Relaxed structures from a DFT study of these cases:
- MoCl5 adsorbed on a full inhibitor layer of butanoic acid (bound by nPrCOOH + OH* → C4H7O2* + H2O; 3.4 per nm²) on amorphous SiO2 with 4.1 OH per nm²
- the reaction [C4H7O2]* + MoCl5 → Cl* + [C4H7O2]MoCl4 at a full inhibitor layer of butanoic acid (bound by nPrCOOH + OH* → C4H7O2* + H2O; 3.4 per nm²) on amorphous SiO2 with 4.1 OH per nm²
- the reaction O-H* + MoCl5 → O-MoCl4* + HCl at a full inhibitor layer of butanoic acid (bound by nPrCOOH + OH* → C4H7O2* + H2O; 3.4 per nm²) on amorphous SiO2 with 4.1 OH per nm²
- MoCl5 adsorbed on a full inhibitor layer of butanoic acid (bound by nPrCOOH + OH* → C4H7O2* + H2O; 3.4 per nm²), less one molecule per cell, on amorphous SiO2 with 4.1 OH per nm²
- the reaction O-H* + MoCl5 → O-MoCl4* + HCl at a full inhibitor layer of butanoic acid (bound by nPrCOOH + OH* → C4H7O2* + H2O; 3.4 per nm²), less one molecule per cell, on amorphous SiO2 with 4.1 OH per nm²
- the reaction [C4H7O2]* + MoCl5 → Cl* + [C4H7O2]MoCl4 at a full inhibitor layer of butanoic acid (bound by nPrCOOH + OH* → C4H7O2* + H2O; 3.4 per nm²), less one molecule per cell, on amorphous SiO2 with 4.1 OH per nm²

They can include metastable forms and reference structures, such as a clean host or a free molecule. Learned potentials proposed many of the starting structures, and made any amorphous part.

A slab (C16Cl5H36MoO64Si29, net moment 1 μB), relaxed in r2SCAN+rVV10 with the first 34 atoms held:
151
Lattice="12.0481 0 0 -0.1842 12.0409 0 0 0 27.5" pbc="T T F"
H 6.495 8.504 6
H 1.397 2.37 6.221
H 5.891 4.253 6.189
H 11.44 11.547 6.235
O 0.269 11.591 6.618
O 0.771 2.226 6.933
O 8.161 3.645 7.092
H 10.633 4.226 7.212
Si 6.606 3.958 7.436
Si 6.571 8.685 7.449
Si 0.771 0.764 7.654
O 7.192 10.182 7.743
H 2.94 4.14 7.884
Si 9.444 3.98 8.027
O 5.941 2.668 8.148
O 7.549 7.546 8.092
O 5.076 8.57 8.086
O 2.237 0.405 8.21
O 6.488 5.182 8.481
O 9.145 0.083 8.704
O 11.695 0.874 8.784
O 9.067 5.368 8.81
O 3.884 10.753 8.875
O 9.703 2.679 8.951
Si 7.654 6.183 8.968
Si 7.948 10.878 9
Si 3.326 0.06 9.347
Si 10.2 1.178 9.301
Si 4.285 9.267 9.312
O 8.806 9.659 9.647
O 2.968 8.441 9.835
O 6.863 11.426 10.101
O 5.329 9.28 10.562
O 2.308 11.819 10.685
Si 3.012 4.297 9.332
O 3.01 5.893 9.473
O 4.471 1.164 9.657
Si 5.359 2.514 9.658
O 4.38 3.746 9.993
O 1.801 3.596 10.153
O 7.299 6.463 10.515
Si 2.846 7.026 10.58
O 6.543 2.626 10.767
O 10.342 1.101 10.905
Si 9.199 9.477 11.216
O 1.398 6.796 11.282
O 10.679 10.014 11.489
O 11.736 3.28 11.558
O 4.125 7.038 11.594
Si 1.304 3.315 11.672
O 9.017 7.959 11.73
Si 7.103 11.477 11.717
O 9.043 3.175 11.751
Si 10.456 2.37 11.919
Si 4.973 8.404 11.926
Si 7.608 2.441 11.968
Si 7.671 7.083 11.95
Si 1.998 0.293 12.134
O 7.934 0.864 12.06
O 8.168 10.346 12.093
O 1.975 1.932 12.224
O 0.299 11.843 12.285
O 6.406 7.941 12.527
O 1.699 4.586 12.641
Si 1.161 6.126 12.745
Si 11.416 10.643 12.786
O 5.878 11.279 12.763
O 4.003 9.247 12.897
O 7.996 5.913 13.008
O 2.753 11.598 13.228
O 0.251 9.398 13.325
O 10.731 1.84 13.414
O 7.062 2.832 13.441
O 11.696 6.113 13.356
O 1.909 7.196 13.726
O 10.321 11.271 13.832
H 5.846 4.8 13.865
Si 3.352 10.286 13.968
H 3.76 3.739 14.066
Si 1.129 8.507 14.348
Si 10.227 0.716 14.446
H 4.761 6.073 14.384
Si 5.898 11.374 14.409
Si 8.547 5.68 14.501
O 9.191 4.218 14.599
C 5.229 5.128 14.701
O 8.701 1.072 14.819
Si 7.332 1.96 14.804
O 6.141 0.869 14.855
Si 11.263 6.53 14.88
O 9.671 6.787 14.916
O 2.288 9.476 14.895
O 7.175 10.472 14.94
C 4.152 4.09 15.024
O 4.525 10.753 14.959
O 0.716 12.013 15.197
O 0.034 7.854 15.363
H 4.62 3.227 15.504
H 9.607 3.969 15.464
H 2.579 5.52 15.465
O 7.326 5.972 15.58
H 9.503 9.923 15.7
C 6.124 5.501 15.836
O 11.014 0.86 15.897
H 2.201 3.855 15.912
C 3 4.601 15.88
O 11.715 5.324 15.879
H 3.072 1.214 16.034
O 7.198 2.986 16.038
C 0.248 0.466 16.086
C 7.573 10.573 16.248
H 8.534 8.72 16.502
C 8.809 9.783 16.534
H 7.095 2.666 16.94
O 10.417 3.834 16.915
H 3.319 4.811 16.901
C 11.29 4.667 16.987
O 5.722 5.465 16.997
O 6.964 11.246 17.039
C 3.214 1.116 17.113
H 4.213 0.708 17.276
H 11.505 9.834 17.256
H 2.067 11.24 17.335
C 0.727 0.699 17.485
H 3.181 2.116 17.556
C 2.151 0.214 17.731
H 0.618 1.772 17.691
C 9.442 10.141 17.872
H 9.519 11.231 17.945
H 1.053 4.903 18.021
Cl 5.915 8.154 18.031
H 10.748 8.415 17.967
C 10.813 9.503 18.037
H 0.005 0.208 18.147
C -0.017 5.043 18.224
H 11.913 6.129 18.341
Cl 8.656 6.418 18.384
H 8.776 9.828 18.681
H 2.31 0.148 18.81
Mo 6.397 6.142 18.979
H 11.252 9.749 19.007
Cl 6.782 3.882 19.175
H 11.728 3.231 19.333
C 11.583 4.306 19.475
H 10.508 4.455 19.608
Cl 4.179 5.828 19.59
H 1.373 4.642 20.584
C 0.296 4.787 20.703
H 0.122 5.852 20.876
Cl 6.906 6.779 21.079
H -0.021 4.249 21.597

A slab (C16H36O64Si29), relaxed in r2SCAN+rVV10 with the first 34 atoms held:
145
Lattice="12.0481 0 0 -0.1842 12.0409 0 0 0 30" pbc="T T F"
H 6.495 8.504 6
H 1.397 2.37 6.221
H 5.891 4.253 6.189
H 11.44 11.547 6.236
O 0.269 11.591 6.618
O 0.771 2.226 6.933
O 8.161 3.645 7.092
H 10.633 4.226 7.212
Si 6.606 3.958 7.436
Si 6.571 8.685 7.449
Si 0.771 0.764 7.654
O 7.192 10.182 7.744
H 2.94 4.14 7.884
Si 9.444 3.98 8.027
O 5.941 2.668 8.148
O 7.549 7.546 8.092
O 5.076 8.57 8.086
O 2.237 0.405 8.21
O 6.488 5.182 8.481
O 9.145 0.083 8.704
O 11.695 0.874 8.784
O 9.067 5.368 8.81
O 3.884 10.753 8.875
O 9.703 2.679 8.951
Si 7.654 6.183 8.968
Si 7.948 10.878 9.001
Si 3.326 0.06 9.346
Si 10.2 1.178 9.301
Si 4.285 9.267 9.312
O 8.806 9.659 9.647
O 2.968 8.441 9.835
O 6.863 11.426 10.101
O 5.329 9.28 10.562
O 2.308 11.819 10.685
Si 3.015 4.296 9.33
O 3.021 5.891 9.468
O 4.471 1.163 9.658
Si 5.36 2.513 9.658
O 4.381 3.743 9.993
O 1.804 3.596 10.15
O 7.307 6.454 10.519
Si 2.852 7.024 10.574
O 6.544 2.626 10.766
O 10.343 1.102 10.904
Si 9.187 9.475 11.22
O 1.402 6.79 11.271
O 10.665 10.014 11.5
O 11.736 3.282 11.555
O 4.124 7.039 11.594
Si 1.304 3.311 11.667
O 9.011 7.959 11.735
Si 7.102 11.488 11.714
O 9.045 3.18 11.757
Si 10.456 2.372 11.915
Si 4.979 8.401 11.925
Si 7.608 2.446 11.97
Si 7.674 7.07 11.96
Si 1.988 0.289 12.13
O 7.943 0.87 12.054
O 8.154 10.346 12.095
O 1.967 1.927 12.223
O 0.29 11.839 12.287
O 6.41 7.937 12.524
O 1.705 4.58 12.636
Si 1.169 6.119 12.731
Si 11.408 10.639 12.792
O 5.868 11.316 12.754
O 4.017 9.251 12.901
O 8.001 5.912 13.026
O 2.738 11.592 13.226
O 11.702 6.108 13.334
O 0.25 9.396 13.326
O 10.735 1.835 13.408
O 7.058 2.833 13.443
O 1.912 7.192 13.715
O 10.319 11.262 13.85
H 5.864 4.922 13.913
H 3.767 3.86 14.036
Si 3.35 10.285 13.964
Si 1.132 8.5 14.339
Si 10.221 0.716 14.439
H 4.761 6.168 14.443
Si 5.883 11.401 14.397
Si 8.505 5.696 14.545
O 9.134 4.216 14.659
C 5.232 5.223 14.748
O 8.696 1.073 14.804
Si 7.334 1.971 14.809
O 6.136 0.884 14.873
Si 11.267 6.517 14.855
O 9.685 6.774 14.915
O 2.291 9.468 14.891
O 7.137 10.465 14.917
C 4.163 4.164 15.008
O 4.512 10.78 14.957
O 0.701 11.982 15.21
H 4.633 3.278 15.44
O 0.04 7.84 15.356
H 2.583 5.556 15.526
H 9.49 4.027 15.558
O 7.341 6.045 15.633
O 11.737 5.299 15.846
H 9.325 9.486 15.811
O 11.013 0.881 15.89
H 2.223 3.872 15.909
C 3.016 4.624 15.896
C 6.093 5.549 15.937
H 3.034 1.215 16.004
C 0.236 0.461 16.085
O 7.217 2.949 16.087
H 8.029 8.405 16.212
C 7.485 10.424 16.238
C 8.491 9.353 16.509
H 6.825 2.585 16.884
H 3.359 4.798 16.916
C 11.296 4.799 17.025
O 7.001 11.171 17.049
C 3.193 1.123 17.08
O 10.281 4.146 17.093
O 5.757 5.485 17.083
H 4.196 0.719 17.226
H 2.065 11.245 17.326
C 0.715 0.689 17.488
H 3.162 2.125 17.516
H 10.804 8.234 17.582
C 2.146 0.218 17.719
H 0.592 1.757 17.709
H 1.138 4.667 17.914
H 9.428 7.183 17.95
C 8.951 9.297 17.956
H 0.003 0.18 18.146
C 0.159 5.09 18.171
H 0.326 6.174 18.185
C 9.907 8.134 18.198
H 9.428 10.244 18.224
H 8.076 9.205 18.603
H 2.32 0.159 18.797
H 10.218 8.091 19.243
H 11.527 3.502 19.44
C 11.704 4.579 19.509
H 10.731 5.029 19.72
H 1.609 4.419 20.441
C 0.639 4.885 20.629
H 0.805 5.961 20.724
H 0.273 4.518 21.588

A slab (C16H36O64Si29), relaxed in r2SCAN+rVV10 with the first 34 atoms held:
145
Lattice="12.0481 0 0 -0.1842 12.0409 0 0 0 30" pbc="T T F"
H 6.495 8.504 6
H 1.397 2.37 6.221
H 5.891 4.253 6.189
H 11.44 11.547 6.235
O 0.269 11.591 6.618
O 0.771 2.226 6.933
O 8.161 3.645 7.092
H 10.633 4.226 7.212
Si 6.606 3.958 7.436
Si 6.571 8.685 7.449
Si 0.771 0.764 7.654
O 7.192 10.182 7.744
H 2.94 4.14 7.884
Si 9.444 3.98 8.027
O 5.941 2.668 8.148
O 7.549 7.546 8.092
O 5.076 8.57 8.086
O 2.237 0.405 8.21
O 6.488 5.182 8.481
O 9.145 0.083 8.704
O 11.695 0.874 8.784
O 9.067 5.368 8.81
O 3.884 10.753 8.875
O 9.703 2.679 8.951
Si 7.654 6.183 8.968
Si 7.948 10.878 9.001
Si 3.326 0.06 9.346
Si 10.2 1.178 9.301
Si 4.285 9.267 9.312
O 8.806 9.659 9.647
O 2.968 8.441 9.835
O 6.863 11.426 10.101
O 5.329 9.28 10.562
O 2.308 11.819 10.685
Si 3.013 4.296 9.333
O 3.013 5.892 9.47
O 4.471 1.163 9.657
Si 5.361 2.513 9.662
O 4.382 3.745 9.989
O 1.805 3.602 10.164
O 7.298 6.461 10.511
Si 2.853 7.025 10.578
O 6.537 2.618 10.783
O 10.333 1.097 10.906
Si 9.186 9.48 11.22
O 1.403 6.797 11.281
O 11.724 3.276 11.549
O 10.664 10.012 11.506
O 4.128 7.038 11.592
Si 1.293 3.311 11.676
O 9.013 7.962 11.728
Si 7.099 11.492 11.711
O 9.034 3.176 11.775
Si 10.446 2.365 11.916
Si 7.678 7.071 11.946
Si 4.983 8.395 11.927
Si 7.593 2.446 11.999
Si 1.987 0.284 12.131
O 7.94 0.869 12.076
O 8.146 10.345 12.094
O 1.954 1.923 12.226
O 0.289 11.829 12.282
O 6.418 7.932 12.524
O 1.664 4.581 12.656
Si 1.145 6.126 12.736
O 5.845 11.329 12.728
Si 11.401 10.642 12.8
O 4.018 9.244 12.903
O 8.05 5.892 12.975
O 2.734 11.578 13.223
O 11.661 6.155 13.318
O 10.728 1.851 13.42
O 0.22 9.393 13.362
O 7.056 2.831 13.477
O 1.884 7.182 13.738
O 10.296 11.279 13.831
Si 3.35 10.275 13.965
Si 1.124 8.5 14.358
Si 5.879 11.383 14.37
Si 10.221 0.723 14.453
Si 8.506 5.696 14.501
O 9.106 4.207 14.752
O 6.156 0.848 14.894
O 8.716 1.114 14.852
Si 7.323 1.967 14.851
Si 11.248 6.545 14.852
O 9.652 6.789 14.915
O 2.292 9.46 14.898
O 7.185 10.541 14.873
O 4.514 10.778 14.952
H 10.019 4.127 15.056
H 4.597 6.119 15.178
O 0.684 11.928 15.157
O 7.113 5.949 15.334
O 0.033 7.837 15.392
H 2.768 1.694 15.611
O 11.633 5.209 15.737
H 9.5 9.753 15.738
H 4.641 4.484 15.817
O 11.041 0.87 15.89
H 2.33 5.345 15.935
C 7.408 9.685 15.908
C 0.271 0.443 16.048
C 4.478 5.531 16.091
O 7.103 2.819 16.198
O 6.616 8.849 16.245
H 7.782 3.441 16.478
C 8.754 9.928 16.522
C 3.073 5.708 16.645
C 3.016 1.752 16.674
C 6.947 5.751 16.657
H 8.819 10.999 16.745
H 4.102 1.701 16.758
H 2.863 6.762 16.856
H 2.684 2.726 17.041
C 11.704 4.959 17.096
C 5.538 5.954 17.108
H 2.49 11.699 17.067
H 5.444 7.026 17.316
C 0.826 0.705 17.412
O 7.879 5.428 17.365
C 2.348 0.626 17.455
O 0.123 3.92 17.458
H 9.025 8.034 17.482
H 2.941 5.148 17.574
H 11.193 9.361 17.646
H 10.043 6.045 17.712
H 11.521 6.99 17.666
H 0.457 1.673 17.753
C 9.041 9.092 17.754
C 11.109 6.021 17.967
H 5.424 5.423 18.055
H 0.187 11.993 18.069
C 10.38 9.475 18.37
H 2.659 0.67 18.502
H 8.238 9.228 18.483
H 10.37 10.518 18.695
H 10.616 8.861 19.24
H 1.369 5.299 19.409
C 11.306 5.778 19.456
H 10.986 4.76 19.692
H 1.028 7.011 19.672
C 0.695 5.997 19.906
H 10.636 6.45 19.997
H 0.797 5.851 20.982

A slab (C16H36O64Si29), relaxed in r2SCAN+rVV10 with the first 34 atoms held:
145
Lattice="12.0481 0 0 -0.1842 12.0409 0 0 0 30" pbc="T T F"
H 6.495 8.504 6
H 1.397 2.37 6.221
H 5.891 4.253 6.189
H 11.44 11.547 6.235
O 0.269 11.591 6.618
O 0.771 2.226 6.933
O 8.161 3.645 7.092
H 10.633 4.226 7.212
Si 6.606 3.958 7.436
Si 6.571 8.685 7.449
Si 0.771 0.764 7.654
O 7.192 10.182 7.744
H 2.94 4.14 7.884
Si 9.444 3.98 8.027
O 5.941 2.668 8.148
O 7.549 7.546 8.092
O 5.076 8.57 8.086
O 2.237 0.405 8.21
O 6.488 5.182 8.481
O 9.145 0.083 8.704
O 11.695 0.874 8.784
O 9.067 5.368 8.81
O 3.884 10.753 8.875
O 9.703 2.679 8.951
Si 7.654 6.183 8.968
Si 7.948 10.878 9.001
Si 3.326 0.06 9.346
Si 10.2 1.178 9.301
Si 4.285 9.267 9.312
O 8.806 9.659 9.647
O 2.968 8.441 9.835
O 6.863 11.426 10.101
O 5.329 9.28 10.562
O 2.308 11.819 10.685
Si 3.014 4.298 9.33
O 3.007 5.894 9.469
O 4.469 1.165 9.659
Si 5.361 2.515 9.662
O 4.385 3.75 9.986
O 1.808 3.59 10.153
O 7.289 6.466 10.508
Si 2.848 7.023 10.581
O 6.539 2.623 10.781
O 10.344 1.108 10.905
Si 9.191 9.48 11.221
O 1.41 6.775 11.301
O 10.667 10.012 11.52
O 11.741 3.292 11.558
O 4.13 7.038 11.588
Si 1.313 3.313 11.673
O 9.005 7.961 11.728
Si 7.104 11.494 11.714
O 9.04 3.189 11.756
Si 10.455 2.385 11.906
Si 7.661 7.08 11.94
Si 4.976 8.4 11.923
Si 7.602 2.457 11.992
Si 1.991 0.284 12.131
O 7.938 0.877 12.075
O 8.159 10.354 12.091
O 1.959 1.918 12.223
O 0.297 11.824 12.312
O 6.41 7.947 12.525
O 1.733 4.566 12.648
O 5.869 11.308 12.748
Si 1.208 6.105 12.773
Si 11.397 10.641 12.822
O 4.01 9.254 12.89
O 7.995 5.893 12.978
O 2.75 11.6 13.229
O 10.72 1.865 13.408
O 11.745 6.062 13.406
O 0.208 9.385 13.38
O 7.082 2.859 13.471
O 1.934 7.215 13.721
O 10.289 11.296 13.844
Si 3.363 10.289 13.959
Si 10.211 0.748 14.445
Si 1.149 8.505 14.358
Si 5.9 11.398 14.391
Si 8.499 5.788 14.493
O 9.073 4.298 14.787
O 9.683 6.861 14.814
O 6.159 0.876 14.863
O 8.712 1.135 14.873
Si 7.317 2.002 14.854
Si 11.265 6.555 14.883
O 2.303 9.484 14.892
O 7.193 10.494 14.893
O 4.535 10.764 14.949
O 0.658 11.825 15.218
H 2.91 1.377 15.307
O 7.19 6.251 15.396
O 0.087 7.825 15.404
H 9.731 4.271 15.494
H 4.7 6.918 15.655
O 11.072 0.938 15.857
H 9.526 10.047 15.93
C 0.295 0.496 16.022
H 8.57 8.614 16.001
O 1.555 5.134 16.08
O 11.371 5.38 16.052
O 7.058 2.85 16.189
C 7.463 10.385 16.224
C 3.161 1.663 16.33
H 4.24 1.563 16.441
H 2.905 2.719 16.45
H 7.61 3.598 16.442
C 8.701 9.586 16.486
C 0.508 5.061 16.664
C 7.131 6.117 16.741
C 4.653 6.697 16.724
H 4.377 5.642 16.813
H 2.617 7.376 16.98
O 6.752 10.876 17.063
H 6.3 7.983 17.232
H 3.829 8.635 17.246
H 2.487 11.778 17.167
C 2.429 0.789 17.342
C 0.917 0.969 17.302
O 7.913 5.409 17.339
H 0.634 2.015 17.442
C 6.033 6.925 17.354
C 3.606 7.576 17.394
H 11.125 8.937 17.681
H 10.06 7.537 17.801
C 9.028 9.436 17.963
H 0.418 0.419 18.109
H 11.641 3.817 18.098
C 0.298 4.658 18.089
C 10.241 8.544 18.188
H 2.147 3.583 18.273
H 2.772 1.024 18.354
H 6.02 6.709 18.423
H 9.194 10.427 18.395
H 3.566 7.388 18.47
H 8.158 9.028 18.485
H 11.798 5.476 18.572
C 1.582 4.331 18.833
H 2.213 5.224 18.856
H 10.471 8.454 19.251
H 0.706 2.921 20.227
C 1.306 3.834 20.244
H 2.235 3.613 20.771
H 0.758 4.577 20.828

A slab (C16Cl5H36MoO64Si29, net moment 1 μB), relaxed in r2SCAN+rVV10 with the first 34 atoms held:
151
Lattice="12.0481 0 0 -0.1842 12.0409 0 0 0 27.5" pbc="T T F"
H 6.495 8.504 6
H 1.397 2.37 6.221
H 5.891 4.253 6.189
H 11.44 11.547 6.235
O 0.269 11.591 6.618
O 0.771 2.226 6.933
O 8.161 3.645 7.092
H 10.633 4.226 7.212
Si 6.606 3.958 7.436
Si 6.571 8.685 7.449
Si 0.771 0.764 7.654
O 7.192 10.182 7.743
H 2.94 4.14 7.884
Si 9.444 3.98 8.027
O 5.941 2.668 8.148
O 7.549 7.546 8.092
O 5.076 8.57 8.086
O 2.237 0.405 8.21
O 6.488 5.182 8.481
O 9.145 0.083 8.704
O 11.695 0.874 8.784
O 9.067 5.368 8.81
O 3.884 10.753 8.875
O 9.703 2.679 8.951
Si 7.654 6.183 8.968
Si 7.948 10.878 9
Si 3.326 0.06 9.347
Si 10.2 1.178 9.301
Si 4.285 9.267 9.312
O 8.806 9.659 9.647
O 2.968 8.441 9.835
O 6.863 11.426 10.101
O 5.329 9.28 10.562
O 2.308 11.819 10.685
Si 3.007 4.295 9.332
O 3.012 5.891 9.461
O 4.473 1.163 9.658
Si 5.363 2.516 9.671
O 4.377 3.745 9.987
O 1.798 3.603 10.166
O 7.296 6.458 10.511
Si 2.852 7.021 10.572
O 6.513 2.631 10.827
O 10.305 1.089 10.906
Si 9.203 9.485 11.214
O 1.401 6.792 11.267
O 11.716 3.247 11.549
O 10.685 10.009 11.486
O 4.134 7.027 11.58
Si 1.283 3.305 11.678
O 9.014 7.967 11.722
Si 7.098 11.482 11.711
O 9.018 3.174 11.787
Si 10.427 2.354 11.922
Si 7.676 7.083 11.935
Si 4.977 8.393 11.919
Si 7.577 2.454 12.044
Si 1.988 0.284 12.131
O 7.89 0.87 12.115
O 8.17 10.358 12.086
O 1.965 1.924 12.226
O 0.284 11.85 12.291
O 6.416 7.941 12.518
O 1.637 4.581 12.653
Si 1.119 6.128 12.722
O 5.842 11.252 12.71
Si 11.409 10.641 12.793
O 3.994 9.227 12.887
O 8.033 5.909 12.987
O 2.726 11.569 13.23
O 11.628 6.188 13.272
O 0.251 9.392 13.317
O 10.682 1.836 13.424
O 7.109 2.852 13.553
O 1.87 7.168 13.729
O 10.268 11.262 13.792
Si 3.339 10.255 13.96
Si 1.116 8.494 14.343
Si 5.877 11.34 14.347
Si 10.201 0.692 14.448
Si 8.409 5.89 14.545
O 6.114 0.832 14.794
Si 11.219 6.564 14.814
O 9.635 6.911 14.85
O 8.698 1.059 14.888
Si 7.306 1.912 14.896
H 4.34 6.172 14.917
O 2.302 9.425 14.897
O 7.205 10.531 14.857
O 4.52 10.731 14.942
H 2.52 1.516 15.102
O 8.819 4.499 15.189
O 6.945 6.458 15.203
O 0.598 11.655 15.176
O 0.007 7.857 15.362
H 8.201 3.942 15.727
H 4.695 4.633 15.697
H 2.245 5.067 15.724
O 11.644 5.251 15.682
H 9.546 9.713 15.674
O 11.071 0.824 15.851
C 4.321 5.647 15.875
C 0.274 0.334 16.005
H 4.03 1.701 15.98
C 7.464 9.784 15.961
C 2.946 1.734 16.083
O 7.196 2.781 16.26
H 2.649 2.748 16.359
C 2.905 5.585 16.419
O 6.65 9.033 16.432
C 6.657 6.373 16.453
C 8.853 10.003 16.472
H 2.503 6.588 16.589
H 8.978 11.085 16.589
C 5.245 6.358 16.867
H 2.604 11.766 16.862
C 11.695 4.956 17.016
H 4.965 7.415 16.958
C 2.463 0.734 17.127
O 7.637 6.269 17.249
C 0.944 0.761 17.271
O 0.233 3.973 17.371
H 2.87 5.044 17.367
H 0.578 1.751 17.544
H 11.213 6.933 17.615
H 9.123 8.207 17.609
H 11.32 9.489 17.564
Cl 6.676 0.13 17.715
H 9.898 5.776 17.661
C 9.167 9.285 17.772
H 5.187 5.923 17.868
C 10.956 5.908 17.908
H 0.606 0.069 18.052
H 2.908 0.965 18.099
Cl 9.419 2.285 18.103
H 7.455 5.759 18.16
Mo 7.161 2.286 18.288
Cl 5.016 3.039 18.322
C 10.536 9.69 18.301
H 8.393 9.52 18.508
H 10.557 10.759 18.53
H 10.787 9.151 19.216
H 1.305 5.428 19.314
Cl 7.559 4.555 19.398
C 11.204 5.691 19.393
H 10.995 4.647 19.638
H 0.794 7.103 19.56
C 0.571 6.063 19.813
H 10.477 6.29 19.948
Cl 7.188 1.574 20.462
H 0.706 5.946 20.889

A slab (C16Cl4H35MoO64Si29, net moment 1 μB), relaxed in r2SCAN+rVV10 with the first 34 atoms held:
149
Lattice="12.0481 0 0 -0.1842 12.0409 0 0 0 27.5" pbc="T T F"
H 6.495 8.504 6
H 1.397 2.37 6.221
H 5.891 4.253 6.189
H 11.44 11.547 6.235
O 0.269 11.591 6.618
O 0.771 2.226 6.933
O 8.161 3.645 7.092
H 10.633 4.226 7.212
Si 6.606 3.958 7.436
Si 6.571 8.685 7.449
Si 0.771 0.764 7.654
O 7.192 10.182 7.743
H 2.94 4.14 7.884
Si 9.444 3.98 8.027
O 5.941 2.668 8.148
O 7.549 7.546 8.092
O 5.076 8.57 8.086
O 2.237 0.405 8.21
O 6.488 5.182 8.481
O 9.145 0.083 8.704
O 11.695 0.874 8.784
O 9.067 5.368 8.81
O 3.884 10.753 8.875
O 9.703 2.679 8.951
Si 7.654 6.183 8.968
Si 7.948 10.878 9
Si 3.326 0.06 9.347
Si 10.2 1.178 9.301
Si 4.285 9.267 9.312
O 8.806 9.659 9.647
O 2.968 8.441 9.835
O 6.863 11.426 10.101
O 5.329 9.28 10.562
O 2.308 11.819 10.685
Si 3.009 4.299 9.332
O 3.009 5.894 9.471
O 4.47 1.164 9.657
Si 5.356 2.516 9.659
O 4.38 3.748 9.987
O 1.802 3.599 10.158
O 7.31 6.451 10.519
Si 2.843 7.025 10.581
O 6.534 2.623 10.778
O 10.326 1.105 10.905
Si 9.202 9.483 11.216
O 1.394 6.789 11.281
O 11.727 3.283 11.545
O 10.681 10.015 11.495
O 4.124 7.037 11.591
Si 1.297 3.314 11.674
O 9.019 7.965 11.726
Si 7.107 11.485 11.712
O 9.028 3.183 11.777
Si 10.446 2.376 11.914
Si 7.682 7.08 11.949
Si 4.979 8.396 11.923
Si 7.59 2.45 11.989
Si 1.992 0.288 12.132
O 7.927 0.872 12.084
O 8.166 10.351 12.089
O 1.96 1.926 12.22
O 0.294 11.839 12.296
O 6.415 7.936 12.519
O 1.684 4.581 12.648
Si 1.152 6.122 12.746
O 5.869 11.294 12.741
Si 11.406 10.644 12.802
O 4.017 9.249 12.894
O 8.046 5.925 13.016
O 2.748 11.59 13.223
O 0.227 9.392 13.35
O 10.723 1.853 13.408
O 11.686 6.118 13.369
O 7.037 2.833 13.47
O 1.898 7.196 13.72
O 10.276 11.286 13.803
Si 3.355 10.28 13.963
Si 10.231 0.726 14.444
Si 1.132 8.507 14.354
Si 5.902 11.346 14.381
Si 8.525 5.779 14.537
Si 7.322 1.949 14.812
O 9.025 4.274 14.788
O 6.173 0.824 14.885
O 8.728 1.142 14.869
Si 11.29 6.53 14.905
O 9.698 6.827 14.945
O 2.306 9.46 14.891
O 7.212 10.517 14.898
H 4.497 6.228 15.013
O 4.527 10.76 14.951
H 2.569 1.79 15.051
O 0.678 11.778 15.18
O 7.176 6.275 15.395
O 0.06 7.853 15.397
H 9.405 4.029 15.653
O 11.09 0.862 15.842
H 9.527 9.878 15.774
H 4.557 4.68 15.854
O 11.701 5.273 15.865
H 2.241 5.547 15.878
C 0.33 0.463 15.987
C 2.952 2.05 16.04
H 4.04 2.081 15.973
C 4.382 5.752 15.991
C 7.44 9.893 16.096
O 7.089 2.835 16.162
H 2.592 3.051 16.293
C 2.989 5.971 16.546
C 6.779 5.883 16.584
C 8.834 10.13 16.584
H 2.781 7.037 16.677
O 6.598 9.245 16.653
H 8.93 11.214 16.726
H 2.878 0.046 16.849
H 5.407 7.419 16.915
C 5.427 6.328 16.965
C 2.501 1.044 17.092
C 0.982 1.002 17.219
C 11.864 5.177 17.234
O 7.523 5.165 17.27
H 0.568 1.989 17.431
H 2.879 5.478 17.512
Cl 9.682 2.974 17.588
H 11.326 9.574 17.62
O 0.537 4.331 17.671
H 11.261 7.161 17.665
H 9.112 8.321 17.702
H 10 5.945 17.788
C 9.173 9.4 17.871
H 0.666 0.352 18.044
Mo 7.347 3.089 17.988
H 5.227 6.004 17.984
C 11.049 6.151 18.034
H 2.921 1.315 18.063
C 10.558 9.791 18.369
Cl 7.303 0.886 18.523
Cl 5.097 3.316 18.466
H 8.42 9.634 18.627
H 10.595 10.862 18.583
H 10.819 9.26 19.285
H 1.404 5.983 19.499
C 11.286 6.061 19.534
H 0.747 7.618 19.631
H 11.162 5.022 19.846
C 0.609 6.581 19.946
Cl 7.87 3.996 20.019
H 10.501 6.635 20.034
H 0.733 6.543 21.029
